Relaxed structures from a DFT study of Se at the Σ5 (310)[001] symmetric tilt grain boundary in fcc Cu

They can include metastable forms and reference structures, such as a clean host or a free molecule. Learned potentials proposed many of the starting structures, and made any amorphous part.

A periodic cell (Cu159Se), relaxed in r2SCAN with the first 24 atoms held:
160
Lattice="7.1513 5.6536 0 -7.1513 5.6536 0 0 0 23.2678" pbc="T T T"
Cu 0.894 0.896 0
Cu -4.469 4.713 0
Cu -0.894 4.713 0
Cu 2.682 4.714 0
Cu -2.682 6.549 0
Cu 0.894 6.549 0
Cu 4.47 6.549 0
Cu -0.894 10.367 0
Cu -2.681 3.13 1.147
Cu 0.894 3.131 1.147
Cu -2.682 8.784 1.147
Cu 0.894 8.784 1.147
Cu -0.894 1.404 1.563
Cu -4.469 7.059 1.563
Cu -0.894 7.058 1.563
Cu 2.682 7.058 1.563
Cu -0.894 1.404 21.704
Cu -4.469 7.059 21.704
Cu -0.894 7.058 21.704
Cu 2.682 7.058 21.704
Cu -2.681 3.13 22.12
Cu 0.894 3.131 22.12
Cu -2.682 8.784 22.12
Cu 0.894 8.784 22.12
Cu -6.256 5.357 2.094
Cu -2.679 5.357 2.096
Cu 0.894 5.357 2.096
Cu 4.469 5.358 2.092
Cu -4.466 3.697 2.697
Cu -0.893 3.695 2.701
Cu 2.681 3.697 2.699
Cu -0.892 9.354 2.692
Cu 0.895 1.954 3.283
Cu -2.68 7.61 3.284
Cu 0.896 7.609 3.283
Cu 4.469 7.608 3.283
Cu -4.466 5.932 3.819
Cu -0.892 5.932 3.825
Cu 2.682 5.931 3.819
Cu 6.259 5.932 3.823
Cu -2.679 4.238 4.384
Cu 0.893 4.236 4.383
Cu 4.47 4.243 4.373
Cu 0.9 9.896 4.373
Cu -0.89 8.203 4.95
Cu -0.893 2.537 4.961
Cu 2.685 2.542 4.958
Cu 2.684 8.195 4.958
Cu 0.904 0.844 5.525
Cu -2.681 6.494 5.523
Cu 0.898 6.494 5.521
Cu 4.464 6.497 5.525
Cu -4.465 4.805 6.077
Cu -0.891 4.797 6.081
Cu 2.682 4.806 6.073
Cu -0.889 10.47 6.071
Cu -2.683 3.102 6.648
Cu 0.901 3.103 6.647
Cu -2.68 8.769 6.634
Cu 0.898 8.768 6.636
Cu -0.889 1.414 7.223
Cu -4.459 7.061 7.229
Cu -0.89 7.056 7.189
Cu 2.678 7.064 7.229
Cu -6.246 5.382 7.781
Cu -2.682 5.358 7.785
Cu 0.903 5.361 7.782
Cu 4.464 5.385 7.781
Cu -4.47 3.698 8.337
Cu -0.887 3.675 8.334
Cu 2.689 3.699 8.335
Cu -0.89 9.387 8.289
Cu 0.91 1.959 8.918
Cu -2.703 7.61 8.879
Cu 0.921 7.613 8.882
Cu 4.463 7.616 8.917
Cu -4.456 5.947 9.54
Cu -0.885 5.875 9.472
Cu 2.676 5.951 9.543
Cu 6.261 5.986 9.501
Cu 4.469 4.307 10.046
Cu -2.683 4.249 10.077
Cu 0.906 4.244 10.076
Cu 0.901 9.961 10.051
Cu -0.892 2.524 10.491
Cu 2.679 2.52 10.492
Se -0.897 8.104 10.492
Cu 2.694 8.178 10.495
Cu 0.932 0.961 11.627
Cu -4.491 4.732 11.646
Cu -0.889 4.73 11.644
Cu 2.716 4.723 11.646
Cu 4.432 6.618 11.639
Cu -0.893 10.541 11.663
Cu -2.773 6.492 11.829
Cu 1 6.485 11.82
Cu -0.892 2.495 12.793
Cu 2.694 2.523 12.803
Cu -0.889 8.21 12.808
Cu 2.681 8.183 12.805
Cu -2.677 4.234 13.213
Cu 0.9 4.231 13.211
Cu 4.481 4.27 13.238
Cu 0.892 9.928 13.236
Cu -4.465 5.945 13.76
Cu -0.89 5.942 13.754
Cu 2.687 5.945 13.754
Cu 6.26 5.949 13.799
Cu 0.899 1.956 14.361
Cu -2.673 7.609 14.36
Cu 0.896 7.611 14.359
Cu 4.472 7.61 14.363
Cu -4.468 3.696 14.948
Cu -0.889 3.687 14.937
Cu 2.686 3.695 14.946
Cu -0.891 9.346 14.95
Cu -6.247 5.376 15.495
Cu -2.676 5.367 15.482
Cu 0.896 5.368 15.481
Cu 4.466 5.376 15.494
Cu -4.463 7.063 16.045
Cu -0.89 7.06 16.045
Cu 2.682 7.061 16.044
Cu -0.89 1.412 16.055
Cu -2.68 3.108 16.623
Cu 0.899 3.108 16.623
Cu -2.68 8.761 16.624
Cu 0.897 8.761 16.626
Cu -4.467 4.808 17.194
Cu -0.891 4.805 17.185
Cu 2.683 4.806 17.192
Cu -0.892 10.46 17.189
Cu 0.898 0.842 17.747
Cu -2.679 6.494 17.738
Cu 0.896 6.493 17.738
Cu 4.471 6.496 17.746
Cu -0.892 2.543 18.307
Cu 2.683 2.541 18.309
Cu -0.892 8.194 18.306
Cu 2.683 8.195 18.308
Cu -2.68 4.241 18.887
Cu 0.895 4.241 18.887
Cu 4.47 4.24 18.888
Cu 0.896 9.895 18.889
Cu -4.466 5.932 19.449
Cu -0.892 5.931 19.446
Cu 2.68 5.932 19.448
Cu 6.259 5.933 19.447
Cu 0.895 1.956 19.985
Cu -2.68 7.608 19.982
Cu 0.894 7.609 19.982
Cu 4.471 7.61 19.985
Cu -4.469 3.697 20.569
Cu -0.894 3.695 20.569
Cu 2.681 3.697 20.569
Cu -0.894 9.35 20.569
Cu -6.256 5.358 21.171
Cu -2.679 5.357 21.173
Cu 0.893 5.357 21.173
Cu 4.471 5.357 21.172

A periodic cell (Cu159Se), relaxed in r2SCAN with the first 24 atoms held:
160
Lattice="7.1513 5.6536 0 -7.1513 5.6536 0 0 0 23.2678" pbc="T T T"
Cu 0.894 0.896 0
Cu -4.469 4.713 0
Cu -0.894 4.713 0
Cu 2.682 4.714 0
Cu -2.682 6.549 0
Cu 0.894 6.549 0
Cu 4.47 6.549 0
Cu -0.894 10.367 0
Cu -2.681 3.13 1.147
Cu 0.894 3.131 1.147
Cu -2.682 8.784 1.147
Cu 0.894 8.784 1.147
Cu -0.894 1.404 1.563
Cu -4.469 7.059 1.563
Cu -0.894 7.058 1.563
Cu 2.682 7.058 1.563
Cu -0.894 1.404 21.704
Cu -4.469 7.059 21.704
Cu -0.894 7.058 21.704
Cu 2.682 7.058 21.704
Cu -2.681 3.13 22.12
Cu 0.894 3.131 22.12
Cu -2.682 8.784 22.12
Cu 0.894 8.784 22.12
Cu -6.256 5.358 2.094
Cu -2.68 5.355 2.093
Cu 0.894 5.357 2.095
Cu 4.47 5.358 2.094
Cu -4.469 3.696 2.697
Cu -0.892 3.694 2.699
Cu 2.683 3.696 2.701
Cu -0.893 9.35 2.698
Cu 0.895 1.955 3.283
Cu -2.68 7.607 3.284
Cu 0.894 7.607 3.284
Cu 4.47 7.609 3.282
Cu -4.464 5.932 3.816
Cu -0.893 5.93 3.821
Cu 2.682 5.932 3.82
Cu 6.26 5.933 3.815
Cu -2.679 4.237 4.379
Cu 0.893 4.237 4.381
Cu 4.472 4.241 4.378
Cu 0.897 9.895 4.378
Cu -0.891 2.54 4.967
Cu 2.685 2.54 4.959
Cu -0.892 8.195 4.96
Cu 2.685 8.194 4.957
Cu 0.899 0.841 5.518
Cu -2.68 6.491 5.527
Cu 0.894 6.49 5.527
Cu 4.471 6.495 5.518
Cu -4.464 4.806 6.073
Cu -0.892 4.801 6.078
Cu 2.683 4.806 6.073
Cu -0.89 10.465 6.071
Cu -2.684 3.104 6.648
Cu 0.902 3.104 6.65
Cu -2.681 8.759 6.637
Cu 0.899 8.76 6.634
Cu -0.889 1.414 7.221
Cu -4.467 7.059 7.223
Cu -0.891 7.053 7.217
Cu 2.687 7.062 7.218
Cu -6.251 5.376 7.771
Cu -2.681 5.363 7.785
Cu 0.902 5.363 7.784
Cu 4.47 5.375 7.77
Cu -4.466 3.695 8.321
Cu -0.888 3.695 8.324
Cu 2.687 3.692 8.322
Cu -0.89 9.331 8.298
Cu 0.9 1.958 8.925
Cu -2.676 7.595 8.898
Cu 0.899 7.596 8.89
Cu 4.471 7.614 8.923
Cu -0.886 5.925 9.503
Cu -4.469 5.954 9.52
Cu 2.688 5.954 9.518
Cu 6.26 5.973 9.469
Cu 4.448 4.232 9.999
Cu 0.925 9.888 9.999
Cu -2.686 4.256 10.061
Cu 0.908 4.253 10.058
Cu 2.706 2.534 10.478
Cu -0.89 2.564 10.48
Cu -0.886 8.107 10.465
Cu 2.665 8.188 10.476
Cu 0.982 1.096 11.643
Cu -4.471 4.776 11.632
Cu -0.889 4.791 11.632
Cu 2.692 4.773 11.629
Cu -2.695 6.586 11.623
Cu 0.916 6.583 11.632
Cu 4.388 6.742 11.634
Se -0.889 10.402 11.631
Cu 2.714 2.535 12.789
Cu -0.891 2.568 12.79
Cu -0.891 8.103 12.799
Cu 2.664 8.194 12.787
Cu -2.686 4.26 13.206
Cu 0.91 4.254 13.202
Cu 4.449 4.239 13.264
Cu 0.925 9.895 13.267
Cu -4.466 5.955 13.748
Cu 2.689 5.955 13.742
Cu -0.889 5.923 13.763
Cu 6.262 5.978 13.793
Cu 0.904 1.96 14.34
Cu 4.47 7.617 14.342
Cu -2.676 7.598 14.375
Cu 0.9 7.598 14.367
Cu -4.467 3.696 14.944
Cu -0.889 3.697 14.945
Cu 2.688 3.694 14.944
Cu -0.891 9.334 14.967
Cu -6.253 5.379 15.495
Cu -2.681 5.365 15.483
Cu 0.904 5.366 15.479
Cu 4.472 5.378 15.492
Cu -0.891 1.417 16.044
Cu -4.467 7.062 16.047
Cu -0.888 7.056 16.047
Cu 2.687 7.061 16.042
Cu -2.683 3.106 16.617
Cu 0.903 3.106 16.616
Cu -2.681 8.763 16.631
Cu 0.899 8.763 16.63
Cu -4.466 4.808 17.194
Cu -0.89 4.805 17.189
Cu 2.683 4.808 17.194
Cu -0.892 10.465 17.195
Cu 0.897 0.842 17.747
Cu -2.678 6.496 17.738
Cu 0.898 6.495 17.74
Cu 4.472 6.496 17.745
Cu -0.891 2.541 18.299
Cu 2.683 2.542 18.31
Cu -0.891 8.197 18.307
Cu 2.684 8.193 18.305
Cu -2.677 4.241 18.885
Cu 0.894 4.24 18.886
Cu 4.47 4.241 18.889
Cu 0.897 9.893 18.889
Cu -4.466 5.934 19.449
Cu -0.892 5.932 19.445
Cu 2.681 5.932 19.449
Cu 6.259 5.933 19.45
Cu 0.894 1.958 19.983
Cu -2.679 7.608 19.983
Cu 0.895 7.608 19.983
Cu 4.472 7.61 19.983
Cu -4.469 3.697 20.568
Cu -0.893 3.695 20.567
Cu 2.681 3.697 20.569
Cu -0.893 9.351 20.57
Cu -6.255 5.359 21.172
Cu -2.678 5.356 21.173
Cu 0.893 5.358 21.173
Cu 4.468 5.358 21.173

A periodic cell (Cu159Se), relaxed in r2SCAN with the first 24 atoms held:
160
Lattice="7.1513 5.6536 0 -7.1513 5.6536 0 0 0 23.2678" pbc="T T T"
Cu 0.894 0.896 0
Cu -4.469 4.713 0
Cu -0.894 4.713 0
Cu 2.682 4.714 0
Cu -2.682 6.549 0
Cu 0.894 6.549 0
Cu 4.47 6.549 0
Cu -0.894 10.367 0
Cu -2.681 3.13 1.147
Cu 0.894 3.131 1.147
Cu -2.682 8.784 1.147
Cu 0.894 8.784 1.147
Cu -0.894 1.404 1.563
Cu -4.469 7.059 1.563
Cu -0.894 7.058 1.563
Cu 2.682 7.058 1.563
Cu -0.894 1.404 21.704
Cu -4.469 7.059 21.704
Cu -0.894 7.058 21.704
Cu 2.682 7.058 21.704
Cu -2.681 3.13 22.12
Cu 0.894 3.131 22.12
Cu -2.682 8.784 22.12
Cu 0.894 8.784 22.12
Cu -6.255 5.357 2.094
Cu -2.682 5.357 2.094
Cu 0.892 5.357 2.092
Cu 4.469 5.357 2.094
Cu -4.467 3.697 2.699
Cu -0.894 3.697 2.7
Cu 2.681 3.698 2.694
Cu -0.893 9.35 2.696
Cu 0.894 1.954 3.283
Cu -2.681 7.609 3.281
Cu 0.896 7.608 3.282
Cu 4.47 7.608 3.284
Cu -4.468 5.934 3.82
Cu -0.892 5.934 3.819
Cu 2.681 5.931 3.817
Cu 6.259 5.931 3.82
Cu -2.681 4.242 4.382
Cu 0.895 4.24 4.374
Cu 4.471 4.238 4.374
Cu 0.897 9.894 4.375
Cu -0.896 2.54 4.96
Cu 2.683 2.545 4.956
Cu -0.888 8.197 4.957
Cu 2.686 8.194 4.959
Cu 0.893 0.843 5.523
Cu -2.679 6.5 5.521
Cu 0.9 6.496 5.522
Cu 4.469 6.49 5.522
Cu -4.468 4.809 6.075
Cu -0.891 4.81 6.072
Cu 2.685 4.806 6.071
Cu -0.89 10.458 6.074
Cu -2.681 3.106 6.643
Cu 0.891 3.11 6.634
Cu -2.678 8.768 6.636
Cu 0.902 8.761 6.638
Cu -0.898 1.404 7.222
Cu -4.473 7.07 7.215
Cu -0.883 7.071 7.214
Cu 2.692 7.057 7.224
Cu -6.265 5.367 7.775
Cu -2.678 5.375 7.772
Cu 0.907 5.369 7.773
Cu 4.475 5.365 7.782
Cu -4.471 3.685 8.318
Cu -0.885 3.688 8.315
Cu 2.674 3.704 8.322
Cu -0.878 9.354 8.326
Cu 0.88 1.96 8.894
Cu -2.679 7.632 8.865
Cu 0.914 7.613 8.9
Cu 4.476 7.585 8.913
Cu -4.509 5.927 9.46
Cu -0.849 5.929 9.46
Cu 2.676 5.948 9.527
Cu 6.275 5.947 9.527
Cu -2.677 4.198 9.986
Cu 4.474 4.279 10.033
Cu 0.885 4.263 10.081
Cu 0.912 9.911 10.086
Cu -0.889 2.524 10.482
Cu 2.622 2.544 10.457
Cu -0.834 8.19 10.46
Cu 2.69 8.179 10.485
Cu 0.842 0.922 11.639
Cu -4.414 4.766 11.636
Cu -0.939 4.766 11.636
Cu 2.707 4.756 11.634
Cu 0.947 6.579 11.643
Cu 4.473 6.598 11.635
Se -2.692 6.83 11.578
Cu -0.911 10.407 11.633
Cu -0.897 2.523 12.784
Cu 2.654 2.531 12.809
Cu -0.855 8.184 12.81
Cu 2.69 8.174 12.787
Cu 0.887 4.252 13.18
Cu 4.475 4.276 13.238
Cu 0.909 9.903 13.18
Cu -2.676 4.194 13.284
Cu 2.674 5.944 13.744
Cu 6.273 5.943 13.742
Cu -4.506 5.923 13.809
Cu -0.849 5.922 13.812
Cu 0.888 1.954 14.358
Cu -2.676 7.63 14.415
Cu 0.909 7.609 14.363
Cu 4.475 7.58 14.356
Cu -4.474 3.684 14.95
Cu -0.881 3.682 14.949
Cu 2.677 3.697 14.942
Cu -0.88 9.351 14.944
Cu -6.266 5.363 15.492
Cu -2.679 5.372 15.494
Cu 0.913 5.364 15.492
Cu 4.473 5.363 15.489
Cu -0.894 1.403 16.042
Cu 2.69 7.056 16.044
Cu -4.474 7.065 16.053
Cu -0.883 7.066 16.055
Cu -2.677 3.106 16.622
Cu 0.894 3.105 16.627
Cu -2.679 8.768 16.637
Cu 0.901 8.759 16.63
Cu -4.469 4.807 17.194
Cu -0.889 4.807 17.193
Cu 2.685 4.802 17.195
Cu -0.891 10.458 17.197
Cu 0.894 0.84 17.744
Cu -2.679 6.495 17.744
Cu 0.9 6.492 17.743
Cu 4.474 6.491 17.744
Cu -0.894 2.539 18.307
Cu 2.682 2.54 18.31
Cu -0.89 8.194 18.311
Cu 2.687 8.194 18.307
Cu -2.679 4.241 18.886
Cu 0.895 4.237 18.891
Cu 4.473 4.239 18.895
Cu 0.895 9.893 18.893
Cu -4.469 5.931 19.448
Cu -0.891 5.932 19.447
Cu 2.685 5.931 19.448
Cu 6.259 5.932 19.45
Cu 0.894 1.954 19.984
Cu -2.68 7.607 19.984
Cu 0.897 7.609 19.984
Cu 4.471 7.609 19.983
Cu -4.467 3.696 20.569
Cu -0.895 3.696 20.569
Cu 2.682 3.696 20.572
Cu -0.892 9.35 20.573
Cu -6.256 5.357 21.174
Cu -2.68 5.357 21.173
Cu 0.895 5.358 21.172
Cu 4.472 5.358 21.174

A periodic cell (Cu159Se), relaxed in r2SCAN with the first 24 atoms held:
160
Lattice="7.1513 5.6536 0 -7.1513 5.6536 0 0 0 23.2678" pbc="T T T"
Cu 0.894 0.896 0
Cu -4.469 4.713 0
Cu -0.894 4.713 0
Cu 2.682 4.714 0
Cu -2.682 6.549 0
Cu 0.894 6.549 0
Cu 4.47 6.549 0
Cu -0.894 10.367 0
Cu -2.681 3.13 1.147
Cu 0.894 3.131 1.147
Cu -2.682 8.784 1.147
Cu 0.894 8.784 1.147
Cu -0.894 1.404 1.563
Cu -4.469 7.059 1.563
Cu -0.894 7.058 1.563
Cu 2.682 7.058 1.563
Cu -0.894 1.404 21.704
Cu -4.469 7.059 21.704
Cu -0.894 7.058 21.704
Cu 2.682 7.058 21.704
Cu -2.681 3.13 22.12
Cu 0.894 3.131 22.12
Cu -2.682 8.784 22.12
Cu 0.894 8.784 22.12
Cu -6.254 5.354 2.091
Cu -2.681 5.354 2.093
Cu 0.894 5.354 2.093
Cu 4.471 5.354 2.091
Cu -4.468 3.691 2.696
Cu -0.894 3.69 2.699
Cu 2.683 3.693 2.699
Cu -0.892 9.346 2.698
Cu 0.895 1.947 3.28
Cu -2.681 7.604 3.284
Cu 0.895 7.6 3.28
Cu 4.471 7.6 3.284
Cu -4.467 5.923 3.818
Cu -0.895 5.923 3.819
Cu 2.682 5.924 3.817
Cu 6.262 5.924 3.817
Cu -2.681 4.229 4.375
Cu 0.893 4.231 4.375
Cu 4.472 4.232 4.374
Cu 0.898 9.885 4.374
Cu -0.891 2.528 4.956
Cu 2.682 2.529 4.955
Cu -0.891 8.183 4.954
Cu 2.684 8.184 4.954
Cu 0.898 0.825 5.521
Cu -2.681 6.479 5.521
Cu 0.893 6.481 5.519
Cu 4.472 6.481 5.52
Cu -4.463 4.791 6.077
Cu -0.895 4.792 6.076
Cu 2.682 4.791 6.072
Cu -0.889 10.445 6.071
Cu -2.678 3.097 6.635
Cu 0.885 3.086 6.63
Cu -2.68 8.737 6.63
Cu 0.907 8.745 6.628
Cu -0.894 1.39 7.216
Cu -4.466 7.041 7.222
Cu -0.892 7.044 7.218
Cu 2.688 7.049 7.214
Cu -2.675 5.349 7.788
Cu 0.887 5.35 7.777
Cu -6.248 5.35 7.779
Cu 4.469 5.361 7.76
Cu -4.464 3.676 8.333
Cu -0.89 3.672 8.332
Cu 2.627 3.65 8.296
Cu -0.836 9.307 8.296
Cu 0.885 1.943 8.906
Cu -2.678 7.555 8.913
Cu 0.91 7.601 8.9
Cu 4.471 7.621 8.894
Cu -4.473 5.919 9.51
Cu -0.88 5.918 9.507
Cu 2.619 5.965 9.499
Cu 6.32 5.965 9.498
Cu 0.878 4.221 10.074
Se 4.47 4.244 10.076
Cu -2.679 4.251 10.068
Cu 0.914 9.882 10.076
Cu 2.624 2.448 10.507
Cu -0.922 2.509 10.501
Cu -0.826 8.102 10.505
Cu 2.71 8.163 10.5
Cu -4.469 4.774 11.637
Cu -0.89 4.774 11.635
Cu 0.88 0.947 11.664
Cu 2.686 4.787 11.658
Cu -2.678 6.57 11.727
Cu 0.913 6.596 11.664
Cu -0.893 10.449 11.658
Cu 4.472 6.732 11.879
Cu 2.67 2.537 12.811
Cu -0.856 2.563 12.806
Cu -0.872 8.193 12.809
Cu 2.651 8.219 12.804
Cu -2.678 4.257 13.211
Cu 0.91 4.277 13.209
Cu 0.884 9.935 13.209
Cu 4.474 4.264 13.282
Cu -4.468 5.961 13.747
Cu -0.887 5.96 13.747
Cu 2.685 5.979 13.759
Cu 6.259 5.98 13.763
Cu 0.9 1.975 14.379
Cu -2.677 7.619 14.35
Cu 0.898 7.63 14.377
Cu 4.471 7.641 14.363
Cu -4.475 3.718 14.945
Cu -0.884 3.717 14.945
Cu 2.681 3.715 14.95
Cu -0.888 9.37 14.949
Cu -6.254 5.391 15.482
Cu -2.677 5.385 15.475
Cu 0.896 5.391 15.482
Cu 4.471 5.401 15.496
Cu -4.462 7.078 16.04
Cu -0.894 7.078 16.041
Cu -0.893 1.429 16.052
Cu 2.685 7.082 16.05
Cu -2.679 3.126 16.621
Cu 0.898 3.125 16.627
Cu -2.679 8.777 16.62
Cu 0.893 8.779 16.626
Cu -4.466 4.823 17.189
Cu -0.893 4.822 17.19
Cu 2.683 4.824 17.19
Cu -0.893 10.477 17.19
Cu 0.898 0.856 17.74
Cu -2.679 6.507 17.738
Cu 0.893 6.507 17.74
Cu 4.472 6.51 17.748
Cu -0.891 2.555 18.308
Cu 2.684 2.553 18.307
Cu -0.895 8.207 18.306
Cu 2.683 8.209 18.307
Cu -2.68 4.251 18.887
Cu 0.895 4.252 18.887
Cu 4.47 4.25 18.887
Cu 0.894 9.906 18.888
Cu -4.468 5.941 19.446
Cu -0.895 5.94 19.447
Cu 2.68 5.94 19.449
Cu 6.26 5.94 19.448
Cu 0.895 1.962 19.983
Cu -2.681 7.616 19.982
Cu 0.894 7.615 19.982
Cu 4.471 7.617 19.982
Cu -4.47 3.702 20.568
Cu -0.894 3.702 20.57
Cu 2.682 3.702 20.571
Cu -0.894 9.356 20.57
Cu -6.255 5.36 21.173
Cu -2.681 5.36 21.172
Cu 0.893 5.36 21.173
Cu 4.469 5.361 21.172

A periodic cell (Cu159Se), relaxed in r2SCAN with the first 24 atoms held:
160
Lattice="7.1513 5.6536 0 -7.1513 5.6536 0 0 0 23.2678" pbc="T T T"
Cu 0.894 0.896 0
Cu -4.469 4.713 0
Cu -0.894 4.713 0
Cu 2.682 4.714 0
Cu -2.682 6.549 0
Cu 0.894 6.549 0
Cu 4.47 6.549 0
Cu -0.894 10.367 0
Cu -2.681 3.13 1.147
Cu 0.894 3.131 1.147
Cu -2.682 8.784 1.147
Cu 0.894 8.784 1.147
Cu -0.894 1.404 1.563
Cu -4.469 7.059 1.563
Cu -0.894 7.058 1.563
Cu 2.682 7.058 1.563
Cu -0.894 1.404 21.704
Cu -4.469 7.059 21.704
Cu -0.894 7.058 21.704
Cu 2.682 7.058 21.704
Cu -2.681 3.13 22.12
Cu 0.894 3.131 22.12
Cu -2.682 8.784 22.12
Cu 0.894 8.784 22.12
Cu -6.255 5.354 2.092
Cu -2.679 5.354 2.094
Cu 0.894 5.354 2.094
Cu 4.466 5.354 2.09
Cu -4.466 3.691 2.696
Cu -0.893 3.689 2.704
Cu 2.68 3.69 2.695
Cu -0.893 9.347 2.692
Cu 0.891 1.943 3.283
Cu -2.683 7.603 3.28
Cu 0.899 7.602 3.28
Cu 4.47 7.597 3.283
Cu -4.467 5.923 3.817
Cu -0.892 5.924 3.816
Cu 2.681 5.922 3.817
Cu 6.256 5.918 3.814
Cu -2.679 4.224 4.377
Cu 0.893 4.224 4.375
Cu 4.464 4.233 4.37
Cu 0.902 9.886 4.371
Cu -0.891 8.196 4.937
Cu -0.895 2.515 4.96
Cu 2.676 2.529 4.952
Cu 2.688 8.18 4.957
Cu 0.898 0.822 5.524
Cu -2.684 6.478 5.516
Cu 0.898 6.477 5.517
Cu 4.466 6.475 5.526
Cu -4.461 4.783 6.076
Cu -0.892 4.774 6.066
Cu 2.675 4.786 6.074
Cu -0.891 10.449 6.067
Cu -2.68 3.075 6.649
Cu 0.893 3.079 6.647
Cu -2.687 8.759 6.622
Cu 0.901 8.756 6.624
Cu -0.893 7.075 7.143
Cu -0.89 1.365 7.23
Cu -4.466 7.04 7.215
Cu 2.678 7.039 7.221
Cu -6.242 5.346 7.784
Cu -2.697 5.33 7.772
Cu 0.909 5.332 7.775
Cu 4.458 5.35 7.784
Cu -0.891 3.595 8.319
Cu -4.461 3.665 8.345
Cu 2.678 3.668 8.342
Cu -0.893 9.359 8.313
Cu 0.913 1.909 8.93
Cu -2.701 7.645 8.857
Cu 0.911 7.645 8.862
Cu 4.455 7.566 8.935
Cu -4.468 5.918 9.514
Cu 2.682 5.923 9.52
Cu 6.259 5.915 9.509
Se -0.897 5.956 9.574
Cu -2.717 4.13 10.105
Cu 0.935 4.127 10.103
Cu 4.464 4.253 10.068
Cu 0.899 9.902 10.069
Cu -0.889 2.447 10.505
Cu 2.739 2.472 10.511
Cu 2.626 8.132 10.514
Cu -0.899 8.219 10.506
Cu -4.463 4.773 11.643
Cu 2.682 4.771 11.644
Cu -0.894 10.428 11.637
Cu 0.906 0.941 11.667
Cu -0.889 4.749 11.664
Cu 4.459 6.596 11.661
Cu -2.742 6.626 11.924
Cu 0.966 6.634 11.932
Cu -0.892 2.543 12.798
Cu 2.651 2.561 12.812
Cu -0.89 8.215 12.82
Cu 2.727 8.218 12.814
Cu -2.675 4.278 13.229
Cu 0.896 4.275 13.227
Cu 4.474 4.265 13.216
Cu 0.898 9.917 13.213
Cu 6.262 5.963 13.745
Cu -4.488 5.965 13.761
Cu -0.891 5.976 13.772
Cu 2.706 5.967 13.761
Cu 0.886 1.976 14.371
Cu -2.689 7.635 14.368
Cu 0.91 7.636 14.37
Cu 4.487 7.63 14.373
Cu -4.462 3.718 14.955
Cu -0.89 3.715 14.95
Cu 2.682 3.717 14.953
Cu -0.89 9.37 14.958
Cu -6.258 5.384 15.482
Cu -2.681 5.392 15.489
Cu 0.9 5.392 15.488
Cu 4.478 5.384 15.482
Cu -0.889 1.423 16.047
Cu -4.474 7.077 16.048
Cu -0.891 7.082 16.05
Cu 2.692 7.078 16.048
Cu -2.677 3.127 16.628
Cu 0.896 3.127 16.628
Cu -2.682 8.773 16.626
Cu 0.9 8.775 16.627
Cu -4.47 4.823 17.196
Cu -0.891 4.824 17.19
Cu 2.686 4.822 17.195
Cu -0.891 10.474 17.195
Cu 0.895 0.853 17.742
Cu -2.682 6.506 17.744
Cu 0.899 6.507 17.744
Cu 4.476 6.508 17.741
Cu -0.892 2.555 18.309
Cu 2.681 2.551 18.309
Cu -0.892 8.207 18.311
Cu 2.686 8.207 18.31
Cu -2.68 4.251 18.89
Cu 0.894 4.252 18.891
Cu 4.472 4.25 18.889
Cu 0.896 9.903 18.89
Cu -0.894 5.94 19.449
Cu 2.685 5.941 19.448
Cu 6.259 5.94 19.449
Cu -4.47 5.94 19.45
Cu 0.893 1.961 19.984
Cu -2.681 7.615 19.983
Cu 0.896 7.616 19.982
Cu 4.471 7.615 19.984
Cu -4.469 3.702 20.572
Cu -0.894 3.703 20.572
Cu 2.682 3.702 20.57
Cu -0.893 9.356 20.573
Cu -6.256 5.36 21.173
Cu -2.682 5.361 21.174
Cu 0.896 5.361 21.173
Cu 4.471 5.359 21.172
